Relaxed structures from a DFT study of the Si vacancy at the Si core of the basal 90° Shockley partial in SiC (P63mc)

They can include metastable forms and reference structures, such as a clean host or a free molecule. Learned potentials proposed many of the starting structures, and made any amorphous part.

The defect in the dipole's cell (C448Si447), relaxed in r2SCAN:
895
Lattice="19.5304 -20.1947 -1.4829 17.7455 20.1947 1.5496 0 0 12.3107" pbc="T T T"
C 7.012 -2.978 -0.085
Si 5.334 -2.252 -0.106
C 19.104 -17.97 -0.038
Si 20.902 -17.345 -0.038
C 20.984 -15.451 -0.013
C 15.689 -15.425 -0.016
Si 17.463 -14.802 -0.01
Si 22.776 -14.827 -0.005
C 17.5 -12.908 0.012
C 22.815 -12.921 0.022
Si 15.737 -12.276 0.014
Si 21.042 -12.287 0.02
Si 26.388 -12.314 0.045
C 10.432 -10.415 0.026
C 15.738 -10.397 0.034
C 21.052 -10.391 0.04
Si 13.965 -9.779 0.034
Si 19.273 -9.76 0.041
Si 24.618 -9.747 0.049
C 8.651 -7.95 0.006
Si 10.423 -7.356 0.038
C 31.811 -5.316 0.025
Si 6.936 -4.851 -0.034
Si 28.178 -4.574 0.036
C 33.735 -2.811 -0.011
C 28.169 -2.601 0.001
Si 31.967 -2.149 -0.025
C 26.398 -10.396 0.052
C 13.943 -7.9 0.052
C 19.251 -7.864 0.061
C 24.615 -7.83 0.065
C 29.971 -7.824 0.051
Si 15.698 -7.259 0.061
Si 21.022 -7.231 0.067
Si 26.398 -7.177 0.066
C 10.414 -5.507 0.062
C 15.645 -5.375 0.087
C 20.968 -5.339 0.089
C 26.383 -5.255 0.081
Si 12.141 -4.818 0.086
Si 17.393 -4.728 0.092
Si 22.737 -4.693 0.096
C 12.085 -2.933 0.134
C 17.277 -2.836 0.117
C 22.62 -2.8 0.127
Si 15.482 -2.219 0.127
Si 20.792 -2.188 0.121
Si 26.224 -2.075 0.133
C 20.575 -0.305 0.141
Si 18.769 0.321 0.131
Si 10.322 -2.406 0.157
C 15.254 -0.334 0.154
Si 13.427 0.279 0.2
Si 24.046 0.369 0.198
C 25.841 -0.22 0.302
C 9.898 -0.573 0.452
C 8.31 -0.557 1.099
C 29.621 -0.194 1.302
C 4.437 -2.873 1.445
Si 7.891 -2.39 1.441
Si 2.713 -2.212 1.446
C 2.932 -0.317 1.407
Si 4.76 0.294 1.362
Si 31.411 0.386 1.423
C 4.938 2.184 1.427
Si 6.778 2.768 1.437
Si 18.245 -17.333 1.504
C 23.657 -15.471 1.53
C 18.329 -15.441 1.525
Si 14.833 -14.777 1.527
Si 20.11 -14.812 1.53
C 14.857 -12.894 1.549
Si 7.77 -7.348 1.537
C 7.781 -5.492 1.52
C 30.998 -2.758 1.528
Si 34.669 -2.184 1.521
Si 29.208 -2.05 1.499
C 34.88 -0.291 1.486
Si 36.684 0.334 1.497
C 31.587 2.275 1.497
Si 33.36 2.882 1.509
Si 28.166 3.021 1.525
C 6.82 4.677 1.493
C 28.179 4.869 1.541
Si 29.948 5.451 1.539
C 12.202 9.779 1.549
Si 10.427 10.439 1.543
Si 15.774 10.407 1.549
C 15.798 12.31 1.527
C 21.102 12.285 1.529
Si 17.583 12.931 1.523
Si 22.873 12.89 1.533
Si 12.239 12.976 1.527
C 17.643 14.825 1.501
C 22.909 14.766 1.509
Si 14.098 15.486 1.5
Si 19.434 15.453 1.495
C 19.554 17.35 1.464
Si 17.811 17.996 1.466
C 20.151 -12.913 1.554
C 25.488 -12.945 1.576
Si 13.092 -12.272 1.551
Si 18.383 -12.283 1.555
Si 23.712 -12.295 1.567
C 13.09 -10.406 1.568
C 18.389 -10.394 1.575
C 23.725 -10.389 1.583
Si 11.316 -9.806 1.566
Si 16.614 -9.765 1.577
Si 21.942 -9.755 1.583
Si 27.29 -9.746 1.594
C 11.305 -7.945 1.577
C 16.589 -7.875 1.597
C 21.928 -7.851 1.602
C 27.295 -7.818 1.601
Si 13.056 -7.298 1.593
Si 18.352 -7.243 1.603
Si 23.706 -7.209 1.607
Si 29.078 -7.17 1.589
C 13.021 -5.424 1.62
C 18.295 -5.356 1.627
C 23.665 -5.31 1.628
C 29.092 -5.235 1.576
Si 9.544 -4.916 1.602
Si 14.753 -4.752 1.63
Si 20.054 -4.714 1.633
Si 30.923 -4.659 1.561
Si 25.445 -4.645 1.631
C 10.51 2.086 1.649
C 21.249 2.227 1.649
C 26.43 2.39 1.64
Si 12.303 2.769 1.648
Si 17.7 2.836 1.642
Si 22.986 2.876 1.648
C 12.236 4.672 1.605
C 17.614 4.725 1.613
C 22.921 4.761 1.614
Si 8.626 5.288 1.561
Si 14.019 5.331 1.604
Si 19.379 5.364 1.61
Si 24.663 5.432 1.598
C 8.635 7.22 1.555
C 13.99 7.239 1.579
C 19.339 7.257 1.587
C 24.643 7.302 1.58
C 29.955 7.32 1.559
Si 12.202 7.865 1.57
Si 17.558 7.879 1.58
Si 22.869 7.895 1.582
Si 28.18 7.922 1.564
C 17.549 9.771 1.556
C 22.859 9.768 1.565
Si 21.092 10.399 1.557
Si 26.401 10.381 1.568
C 9.559 -3.086 1.667
C 14.652 -2.86 1.663
C 19.934 -2.822 1.657
C 25.351 -2.746 1.669
Si 12.869 -2.26 1.683
Si 18.125 -2.202 1.657
Si 23.486 -2.157 1.67
C 17.919 -0.317 1.672
C 23.218 -0.28 1.723
Si 16.106 0.308 1.684
Si 21.418 0.337 1.684
C 15.937 2.201 1.652
C 12.577 -0.377 1.765
Si 10.705 0.186 1.892
Si 26.623 0.544 1.884
Si 7.493 0.208 2.746
Si 28.833 0.549 2.806
C 5.62 -0.359 2.872
C 19.104 -17.97 3.04
Si 20.902 -17.346 3.04
Si 6.937 -4.85 3.044
C 7.012 -2.977 2.992
Si 5.334 -2.253 2.972
C 32.237 -0.262 2.975
Si 2.074 0.321 2.955
Si 34.036 0.349 3.019
C 7.685 2.106 2.966
C 2.241 2.213 2.979
C 34.206 2.239 3.046
C 29.009 2.395 3.042
Si 4.056 2.826 2.974
Si 30.767 2.943 3.044
Si 5.93 5.333 3.033
C 14.974 14.842 3.041
C 20.288 14.81 3.038
Si 22.07 15.425 3.038
Si 16.776 15.467 3.035
C 16.895 17.364 3.01
C 20.984 -15.451 3.065
C 15.689 -15.425 3.062
Si 17.463 -14.802 3.067
Si 22.776 -14.827 3.072
C 17.5 -12.908 3.09
C 22.815 -12.921 3.099
Si 15.737 -12.276 3.091
Si 21.042 -12.287 3.098
Si 26.388 -12.314 3.123
C 10.432 -10.415 3.102
C 15.737 -10.397 3.111
C 21.052 -10.391 3.118
C 26.398 -10.396 3.129
Si 13.964 -9.779 3.112
Si 19.273 -9.76 3.119
Si 24.619 -9.747 3.127
C 8.653 -7.95 3.081
C 13.942 -7.9 3.13
C 19.251 -7.864 3.139
C 24.615 -7.83 3.143
C 29.971 -7.824 3.129
Si 10.424 -7.356 3.115
Si 15.697 -7.259 3.139
Si 21.022 -7.231 3.145
Si 26.398 -7.177 3.144
C 10.415 -5.507 3.139
C 31.812 -5.316 3.103
Si 28.179 -4.574 3.113
C 33.736 -2.811 3.067
C 28.169 -2.601 3.078
Si 31.967 -2.149 3.053
Si 9.544 2.693 3.139
C 9.527 4.627 3.118
C 14.935 4.71 3.15
C 25.545 4.832 3.138
C 30.812 4.816 3.072
Si 11.319 5.297 3.134
Si 16.709 5.353 3.146
Si 22.03 5.382 3.148
Si 27.3 5.467 3.092
C 11.309 7.221 3.111
C 16.67 7.252 3.122
C 21.995 7.269 3.126
C 27.295 7.327 3.101
Si 9.53 7.866 3.095
Si 14.883 7.873 3.114
Si 20.219 7.886 3.123
Si 25.519 7.914 3.115
C 9.535 9.789 3.083
C 14.876 9.772 3.09
C 20.206 9.769 3.092
C 25.513 9.775 3.107
Si 13.1 10.417 3.085
Si 18.436 10.404 3.092
Si 23.741 10.389 3.099
C 13.123 12.329 3.067
C 18.456 12.301 3.066
C 23.742 12.262 3.077
Si 14.916 12.946 3.062
Si 20.233 12.921 3.059
C 15.645 -5.375 3.164
C 20.968 -5.339 3.167
C 26.383 -5.255 3.159
Si 12.141 -4.818 3.163
Si 17.393 -4.728 3.17
Si 22.737 -4.693 3.174
C 12.085 -2.933 3.211
C 17.277 -2.836 3.195
C 22.62 -2.8 3.204
Si 10.322 -2.406 3.234
Si 15.482 -2.219 3.204
Si 20.792 -2.188 3.199
Si 26.224 -2.075 3.211
C 15.255 -0.334 3.232
C 20.575 -0.305 3.219
Si 18.769 0.322 3.209
C 13.245 2.171 3.2
C 18.605 2.214 3.185
C 23.866 2.26 3.193
Si 15.019 2.818 3.185
Si 20.357 2.85 3.182
Si 25.569 2.971 3.177
C 20.276 4.736 3.154
Si 13.427 0.279 3.277
Si 24.046 0.369 3.275
C 25.841 -0.22 3.38
C 9.898 -0.572 3.53
C 8.311 -0.557 4.177
C 29.621 -0.194 4.38
Si 4.76 0.293 4.44
C 4.438 -2.876 4.522
Si 7.892 -2.389 4.518
Si 2.713 -2.214 4.524
C 2.932 -0.318 4.485
Si 31.411 0.386 4.501
C 4.938 2.184 4.505
Si 6.778 2.768 4.514
C 19.554 17.353 4.541
Si 17.81 17.997 4.543
C 18.007 19.893 4.517
Si 18.245 -17.333 4.582
C 23.657 -15.471 4.607
C 18.328 -15.441 4.603
Si 14.833 -14.777 4.605
Si 20.11 -14.812 4.608
C 14.857 -12.894 4.627
C 20.151 -12.913 4.632
Si 13.092 -12.272 4.629
Si 18.383 -12.283 4.633
Si 23.712 -12.295 4.644
C 13.089 -10.406 4.646
Si 11.314 -9.806 4.645
Si 7.774 -7.348 4.613
C 7.784 -5.492 4.597
Si 30.923 -4.659 4.639
C 30.999 -2.758 4.605
Si 34.669 -2.185 4.599
Si 29.208 -2.05 4.577
C 34.88 -0.291 4.563
Si 36.684 0.333 4.575
C 31.586 2.275 4.574
Si 33.36 2.882 4.587
Si 28.166 3.021 4.603
C 6.82 4.677 4.571
C 28.178 4.869 4.619
Si 8.626 5.288 4.638
Si 29.948 5.451 4.616
C 8.635 7.22 4.633
C 29.954 7.32 4.637
Si 12.203 7.865 4.647
Si 28.18 7.922 4.641
C 12.203 9.779 4.627
C 17.535 9.773 4.628
C 22.858 9.77 4.639
Si 10.427 10.439 4.621
Si 15.766 10.409 4.624
Si 21.1 10.412 4.63
Si 26.402 10.382 4.642
C 15.794 12.311 4.604
C 21.103 12.29 4.598
Si 17.578 12.934 4.598
Si 22.874 12.895 4.608
Si 12.24 12.976 4.604
C 17.641 14.827 4.577
C 22.91 14.768 4.585
Si 14.098 15.486 4.578
Si 19.432 15.457 4.569
C 25.488 -12.945 4.654
C 18.389 -10.394 4.653
C 23.725 -10.389 4.661
Si 16.614 -9.765 4.654
Si 21.942 -9.755 4.661
Si 27.29 -9.746 4.672
C 11.304 -7.944 4.655
C 16.589 -7.875 4.675
C 21.928 -7.851 4.68
C 27.295 -7.818 4.679
Si 13.055 -7.298 4.671
Si 18.352 -7.243 4.681
Si 23.706 -7.209 4.685
Si 29.078 -7.17 4.667
C 13.02 -5.424 4.698
C 18.295 -5.356 4.704
C 23.665 -5.31 4.706
C 29.092 -5.235 4.654
Si 9.546 -4.916 4.679
Si 14.753 -4.752 4.708
Si 20.054 -4.714 4.71
Si 25.445 -4.645 4.709
C 9.559 -3.085 4.744
C 14.652 -2.859 4.741
C 19.934 -2.822 4.735
C 25.351 -2.746 4.747
Si 18.125 -2.202 4.735
Si 23.486 -2.157 4.748
C 17.919 -0.317 4.749
C 10.51 2.086 4.726
C 15.937 2.201 4.729
C 21.249 2.228 4.726
C 26.43 2.389 4.717
Si 12.303 2.77 4.726
Si 17.7 2.836 4.72
Si 22.986 2.876 4.725
C 12.236 4.673 4.683
C 17.613 4.725 4.691
C 22.92 4.761 4.691
Si 14.02 5.332 4.682
Si 19.378 5.362 4.687
Si 24.662 5.432 4.676
C 13.99 7.24 4.657
C 19.336 7.254 4.663
C 24.641 7.303 4.658
Si 17.557 7.882 4.658
Si 22.867 7.898 4.661
Si 12.868 -2.26 4.76
C 12.577 -0.377 4.843
C 23.218 -0.279 4.8
Si 16.106 0.308 4.762
Si 21.418 0.337 4.762
Si 10.705 0.186 4.97
Si 26.623 0.544 4.961
Si 7.493 0.208 5.824
Si 28.833 0.548 5.883
Si 5.334 -2.254 6.049
C 5.621 -0.36 5.95
Si 2.074 0.321 6.033
C 7.685 2.106 6.044
C 20.114 9.718 6.029
C 19.104 -17.97 6.118
Si 20.902 -17.346 6.117
C 20.984 -15.451 6.143
C 15.689 -15.425 6.139
Si 17.463 -14.802 6.145
Si 22.776 -14.827 6.15
Si 6.942 -4.849 6.121
C 7.014 -2.976 6.07
C 33.736 -2.811 6.145
Si 31.967 -2.149 6.13
C 32.237 -0.262 6.053
Si 34.036 0.349 6.097
C 2.241 2.213 6.057
C 34.206 2.239 6.124
C 29.008 2.395 6.12
Si 4.056 2.826 6.052
Si 30.767 2.944 6.121
C 30.812 4.817 6.149
Si 5.93 5.333 6.111
C 13.124 12.33 6.146
C 18.447 12.305 6.141
C 23.748 12.265 6.147
Si 14.917 12.946 6.141
Si 20.223 12.912 6.121
C 14.975 14.842 6.12
C 20.285 14.814 6.11
Si 22.07 15.421 6.116
Si 16.777 15.467 6.114
C 16.895 17.364 6.088
C 17.5 -12.908 6.168
C 22.815 -12.921 6.177
Si 15.737 -12.276 6.169
Si 21.042 -12.287 6.175
Si 26.388 -12.314 6.201
C 10.43 -10.415 6.18
C 15.737 -10.397 6.189
C 21.052 -10.391 6.195
C 26.398 -10.396 6.207
Si 13.964 -9.779 6.189
Si 19.273 -9.76 6.196
Si 24.619 -9.747 6.205
C 8.65 -7.95 6.161
C 13.942 -7.9 6.208
C 19.25 -7.864 6.217
C 24.615 -7.83 6.22
C 29.971 -7.824 6.206
Si 10.422 -7.356 6.194
Si 15.697 -7.259 6.217
Si 21.022 -7.231 6.222
Si 26.398 -7.177 6.222
C 10.414 -5.507 6.217
C 15.645 -5.375 6.242
C 20.968 -5.339 6.244
C 26.383 -5.255 6.236
C 31.812 -5.316 6.181
Si 12.141 -4.818 6.241
Si 17.393 -4.728 6.247
Si 28.179 -4.574 6.191
C 28.169 -2.601 6.156
Si 9.544 2.693 6.217
C 9.527 4.627 6.196
C 14.935 4.71 6.228
C 20.275 4.734 6.231
C 25.545 4.831 6.214
Si 11.32 5.297 6.211
Si 16.708 5.353 6.224
Si 22.029 5.379 6.226
Si 27.3 5.467 6.169
C 11.309 7.221 6.188
C 16.67 7.252 6.2
C 21.994 7.266 6.203
C 27.294 7.327 6.178
Si 9.53 7.866 6.172
Si 14.883 7.873 6.192
Si 20.223 7.879 6.214
Si 25.517 7.915 6.193
C 9.535 9.789 6.16
C 14.877 9.773 6.17
C 25.517 9.776 6.181
Si 13.101 10.417 6.164
Si 18.419 10.417 6.175
Si 23.732 10.4 6.166
Si 22.737 -4.693 6.251
C 12.085 -2.933 6.289
C 17.277 -2.836 6.272
C 22.62 -2.8 6.282
Si 10.322 -2.406 6.312
Si 15.482 -2.219 6.282
Si 20.792 -2.188 6.276
Si 26.224 -2.075 6.288
C 15.254 -0.334 6.309
C 20.575 -0.305 6.296
Si 18.769 0.321 6.286
C 13.245 2.171 6.278
C 18.604 2.213 6.263
C 23.866 2.259 6.27
Si 15.019 2.818 6.263
Si 20.356 2.848 6.26
Si 25.569 2.969 6.254
Si 13.427 0.279 6.355
Si 24.046 0.369 6.352
C 25.841 -0.22 6.457
C 9.898 -0.573 6.607
C 8.311 -0.557 7.255
C 29.621 -0.194 7.457
Si 4.76 0.293 7.517
C 4.438 -2.877 7.6
Si 7.892 -2.39 7.596
Si 2.714 -2.215 7.602
C 2.932 -0.319 7.563
C 34.88 -0.291 7.641
Si 31.411 0.386 7.578
C 4.938 2.184 7.582
Si 6.778 2.768 7.592
C 6.82 4.677 7.648
C 19.555 17.348 7.621
Si 17.811 17.995 7.622
C 18.007 19.891 7.595
Si 18.245 -17.333 7.659
C 23.657 -15.471 7.685
C 18.328 -15.441 7.68
Si 14.833 -14.777 7.682
Si 20.11 -14.812 7.685
C 14.857 -12.894 7.704
C 20.151 -12.913 7.709
C 25.488 -12.945 7.732
Si 13.092 -12.272 7.706
Si 18.383 -12.283 7.71
Si 23.712 -12.295 7.722
C 13.089 -10.406 7.724
C 18.389 -10.394 7.731
C 23.725 -10.389 7.739
Si 11.315 -9.806 7.722
Si 16.614 -9.765 7.732
Si 21.942 -9.755 7.739
Si 27.29 -9.746 7.749
C 11.304 -7.944 7.733
Si 7.773 -7.348 7.695
Si 13.055 -7.298 7.749
Si 29.078 -7.17 7.744
C 7.784 -5.492 7.676
C 29.092 -5.235 7.731
Si 30.923 -4.659 7.717
C 30.998 -2.758 7.683
Si 34.669 -2.185 7.677
Si 29.208 -2.05 7.654
Si 36.684 0.333 7.652
C 31.586 2.275 7.652
Si 33.36 2.882 7.665
Si 28.166 3.021 7.681
C 28.178 4.869 7.697
Si 8.626 5.288 7.716
Si 29.948 5.451 7.694
C 8.635 7.22 7.71
C 13.99 7.24 7.734
C 19.336 7.25 7.743
C 24.645 7.296 7.736
C 29.954 7.32 7.714
Si 12.203 7.865 7.725
Si 17.558 7.879 7.735
Si 22.854 7.885 7.742
Si 28.179 7.922 7.719
C 23.026 9.717 7.729
C 12.204 9.779 7.705
C 17.541 9.771 7.71
Si 10.427 10.439 7.699
Si 15.769 10.409 7.705
Si 26.397 10.381 7.723
C 15.797 12.311 7.683
C 21.107 12.456 7.67
Si 17.582 12.936 7.678
Si 22.894 12.877 7.686
Si 12.24 12.976 7.682
C 17.643 14.826 7.657
C 22.918 14.768 7.664
Si 19.436 15.448 7.651
Si 14.098 15.486 7.656
C 16.589 -7.875 7.752
C 21.928 -7.851 7.758
C 27.295 -7.818 7.757
Si 18.352 -7.243 7.759
Si 23.706 -7.209 7.763
C 13.02 -5.424 7.776
C 18.295 -5.356 7.782
C 23.665 -5.31 7.784
Si 9.546 -4.916 7.758
Si 14.753 -4.752 7.786
Si 20.054 -4.714 7.788
Si 25.445 -4.645 7.787
C 9.559 -3.085 7.822
C 14.652 -2.86 7.818
C 19.934 -2.822 7.812
C 25.351 -2.746 7.824
Si 12.868 -2.26 7.838
Si 18.125 -2.202 7.813
Si 23.486 -2.157 7.825
C 17.919 -0.317 7.827
Si 16.105 0.308 7.839
Si 21.418 0.336 7.839
C 10.51 2.086 7.804
C 15.937 2.201 7.807
C 21.248 2.227 7.804
C 26.43 2.389 7.795
Si 12.303 2.77 7.804
Si 17.699 2.835 7.797
Si 22.986 2.874 7.803
C 12.236 4.673 7.76
C 17.613 4.724 7.768
C 22.92 4.757 7.768
Si 14.02 5.332 7.76
Si 19.377 5.359 7.765
Si 24.663 5.427 7.754
C 12.577 -0.377 7.92
C 23.218 -0.28 7.878
Si 10.705 0.186 8.048
Si 26.623 0.544 8.039
Si 7.493 0.208 8.901
C 5.62 -0.36 9.028
Si 28.832 0.548 8.961
C 7.013 -2.978 9.148
Si 5.333 -2.254 9.126
C 32.237 -0.262 9.131
Si 2.074 0.321 9.11
C 7.685 2.106 9.122
C 2.241 2.213 9.134
Si 4.056 2.826 9.129
C 19.104 -17.97 9.195
Si 20.902 -17.345 9.195
C 20.984 -15.451 9.22
C 15.689 -15.425 9.217
Si 17.463 -14.802 9.223
Si 22.776 -14.827 9.228
C 17.5 -12.908 9.245
Si 15.737 -12.276 9.247
C 8.653 -7.95 9.241
Si 6.937 -4.851 9.199
C 33.735 -2.811 9.222
C 28.169 -2.601 9.234
Si 31.967 -2.149 9.208
Si 34.036 0.349 9.175
C 34.206 2.239 9.201
C 29.008 2.395 9.197
Si 30.767 2.943 9.199
C 30.812 4.817 9.227
Si 5.93 5.333 9.188
Si 27.3 5.467 9.247
Si 9.53 7.866 9.25
C 9.535 9.789 9.238
C 14.878 9.773 9.248
Si 13.101 10.417 9.242
Si 18.428 10.408 9.233
C 13.124 12.329 9.224
C 18.452 12.297 9.221
C 23.747 12.264 9.24
Si 14.918 12.946 9.219
Si 20.228 12.897 9.23
C 14.975 14.842 9.198
C 20.289 14.805 9.197
Si 22.072 15.418 9.192
Si 16.778 15.466 9.193
C 16.895 17.363 9.166
C 22.815 -12.921 9.255
Si 21.042 -12.286 9.253
Si 26.388 -12.314 9.278
C 10.435 -10.416 9.26
C 15.737 -10.397 9.266
C 21.052 -10.391 9.273
C 26.398 -10.396 9.284
Si 13.964 -9.779 9.267
Si 19.273 -9.76 9.274
Si 24.618 -9.747 9.282
C 13.942 -7.9 9.285
C 19.251 -7.864 9.294
C 24.615 -7.83 9.298
C 29.971 -7.824 9.284
Si 10.424 -7.355 9.272
Si 15.697 -7.259 9.294
Si 21.022 -7.231 9.3
Si 26.398 -7.177 9.299
C 10.415 -5.507 9.296
C 15.645 -5.375 9.32
C 20.968 -5.339 9.322
C 26.383 -5.255 9.314
C 31.812 -5.316 9.258
Si 12.141 -4.818 9.319
Si 17.393 -4.728 9.325
Si 22.737 -4.693 9.329
Si 28.178 -4.574 9.269
C 17.277 -2.836 9.35
C 18.604 2.212 9.341
C 23.866 2.259 9.348
Si 9.544 2.693 9.294
Si 15.018 2.817 9.341
Si 20.356 2.847 9.338
Si 25.569 2.969 9.332
C 9.527 4.627 9.274
C 14.934 4.71 9.305
C 20.274 4.732 9.31
C 25.545 4.83 9.294
Si 11.32 5.297 9.289
Si 16.709 5.352 9.302
Si 22.03 5.374 9.305
C 11.309 7.221 9.266
C 16.67 7.251 9.277
C 21.995 7.258 9.284
C 27.295 7.327 9.257
Si 14.883 7.873 9.27
Si 20.22 7.858 9.275
Si 25.519 7.915 9.271
C 25.524 9.775 9.272
Si 23.742 10.399 9.275
C 12.085 -2.933 9.367
C 22.62 -2.8 9.36
Si 10.322 -2.406 9.39
Si 15.482 -2.219 9.359
Si 20.792 -2.188 9.354
Si 26.224 -2.075 9.366
C 15.254 -0.335 9.387
C 20.575 -0.305 9.374
Si 13.427 0.279 9.433
Si 18.769 0.321 9.364
Si 24.046 0.368 9.43
C 13.244 2.171 9.356
C 20.118 9.69 9.412
C 25.841 -0.22 9.535
C 9.898 -0.573 9.685
C 8.31 -0.557 10.332
C 29.621 -0.194 10.535
C 2.932 -0.318 10.641
Si 4.76 0.293 10.595
Si 18.245 -17.333 10.737
C 4.438 -2.875 10.678
Si 7.891 -2.39 10.674
Si 2.714 -2.213 10.679
Si 29.208 -2.05 10.732
C 34.88 -0.291 10.719
Si 36.684 0.333 10.73
Si 31.411 0.386 10.656
C 4.938 2.184 10.66
C 31.586 2.275 10.73
Si 6.778 2.768 10.67
Si 33.36 2.882 10.742
C 6.82 4.677 10.726
C 17.643 14.823 10.735
C 22.91 14.766 10.743
Si 14.098 15.486 10.733
Si 19.434 15.45 10.731
C 19.555 17.348 10.698
Si 17.811 17.995 10.699
C 18.007 19.891 10.673
C 23.657 -15.471 10.762
C 18.329 -15.441 10.758
Si 14.833 -14.777 10.76
Si 20.11 -14.812 10.763
C 14.858 -12.894 10.782
C 20.151 -12.913 10.787
C 25.488 -12.945 10.809
Si 13.092 -12.272 10.784
Si 18.383 -12.283 10.788
Si 23.712 -12.295 10.8
C 13.091 -10.406 10.802
C 18.389 -10.394 10.808
C 23.725 -10.389 10.816
Si 11.317 -9.806 10.801
Si 16.614 -9.765 10.809
Si 21.942 -9.755 10.816
Si 27.29 -9.746 10.827
C 11.305 -7.944 10.811
C 16.589 -7.875 10.83
C 21.928 -7.851 10.835
C 27.295 -7.818 10.834
Si 7.77 -7.348 10.772
Si 13.056 -7.298 10.827
Si 18.352 -7.243 10.836
Si 23.706 -7.209 10.84
Si 29.078 -7.17 10.822
C 7.781 -5.493 10.753
C 29.091 -5.235 10.809
Si 9.544 -4.916 10.835
Si 30.923 -4.659 10.794
C 30.998 -2.758 10.76
Si 34.669 -2.185 10.755
Si 28.166 3.021 10.758
C 12.236 4.673 10.838
C 17.611 4.721 10.846
C 22.921 4.758 10.847
C 28.179 4.869 10.774
Si 8.626 5.288 10.794
Si 14.02 5.331 10.837
Si 19.376 5.354 10.847
Si 24.663 5.431 10.831
Si 29.948 5.451 10.771
C 8.635 7.22 10.788
C 13.99 7.239 10.812
C 19.333 7.241 10.828
C 24.643 7.301 10.813
C 29.955 7.32 10.792
Si 12.203 7.865 10.803
Si 17.558 7.877 10.813
Si 22.869 7.894 10.815
Si 28.181 7.922 10.797
C 12.204 9.779 10.783
C 17.542 9.769 10.792
C 22.864 9.766 10.805
Si 10.427 10.439 10.776
Si 15.77 10.408 10.784
Si 21.106 10.401 10.794
Si 26.406 10.382 10.806
C 15.797 12.31 10.761
C 21.105 12.281 10.767
Si 17.582 12.929 10.758
Si 22.874 12.892 10.767
Si 12.24 12.976 10.76
C 13.021 -5.424 10.854
C 18.295 -5.356 10.86
C 23.665 -5.31 10.861
Si 14.753 -4.752 10.863
Si 20.054 -4.714 10.866
Si 25.445 -4.645 10.864
C 9.559 -3.086 10.9
C 14.652 -2.859 10.896
C 19.934 -2.822 10.89
C 25.351 -2.746 10.902
Si 12.869 -2.26 10.916
Si 18.125 -2.202 10.89
Si 23.486 -2.157 10.903
C 17.919 -0.317 10.905
Si 16.105 0.307 10.917
Si 21.418 0.336 10.917
C 10.51 2.085 10.882
C 15.936 2.2 10.885
C 21.249 2.227 10.882
C 26.43 2.389 10.873
Si 12.303 2.769 10.881
Si 17.699 2.834 10.875
Si 22.987 2.874 10.881
C 12.577 -0.377 10.998
C 23.218 -0.28 10.956
Si 10.705 0.186 11.125
Si 26.623 0.544 11.117
Si 7.493 0.208 11.979
Si 28.833 0.548 12.039
C 5.62 -0.359 12.105
C 32.237 -0.262 12.208
Si 2.073 0.322 12.188
C 7.685 2.106 12.199
C 2.241 2.213 12.212
Si 4.056 2.827 12.207
C 16.895 17.363 12.243
Si 34.036 0.349 12.252
C 34.206 2.239 12.279
C 29.008 2.395 12.275
Si 30.767 2.943 12.277
C 30.812 4.816 12.305
Si 5.93 5.333 12.266
Si 27.3 5.466 12.325
C 11.309 7.221 12.343
C 27.295 7.327 12.334
Si 9.53 7.866 12.327
Si 14.883 7.872 12.348
Si 25.52 7.913 12.348
C 9.535 9.789 12.316
C 14.878 9.772 12.326
C 20.208 9.765 12.34
C 25.515 9.774 12.343
Si 13.101 10.417 12.319
Si 18.438 10.402 12.322
Si 23.743 10.388 12.338
C 13.124 12.329 12.301
C 18.458 12.299 12.299
C 23.742 12.261 12.312
Si 14.918 12.945 12.297
Si 20.235 12.917 12.298
C 14.974 14.841 12.275
C 20.29 14.807 12.274
Si 22.071 15.424 12.271
Si 16.777 15.465 12.27
C 13.244 2.171 12.433
C 18.604 2.213 12.418
C 23.867 2.259 12.426
Si 9.544 2.693 12.372
Si 15.018 2.817 12.418
Si 20.357 2.848 12.416
Si 25.569 2.97 12.41
C 9.527 4.627 12.351
C 14.934 4.709 12.383
C 20.276 4.732 12.389
C 25.545 4.832 12.371
Si 11.32 5.297 12.367
Si 16.708 5.352 12.38
Si 22.03 5.38 12.381
C 16.669 7.251 12.355
C 21.996 7.267 12.358
Si 20.219 7.881 12.354
C 18.007 19.892 13.751
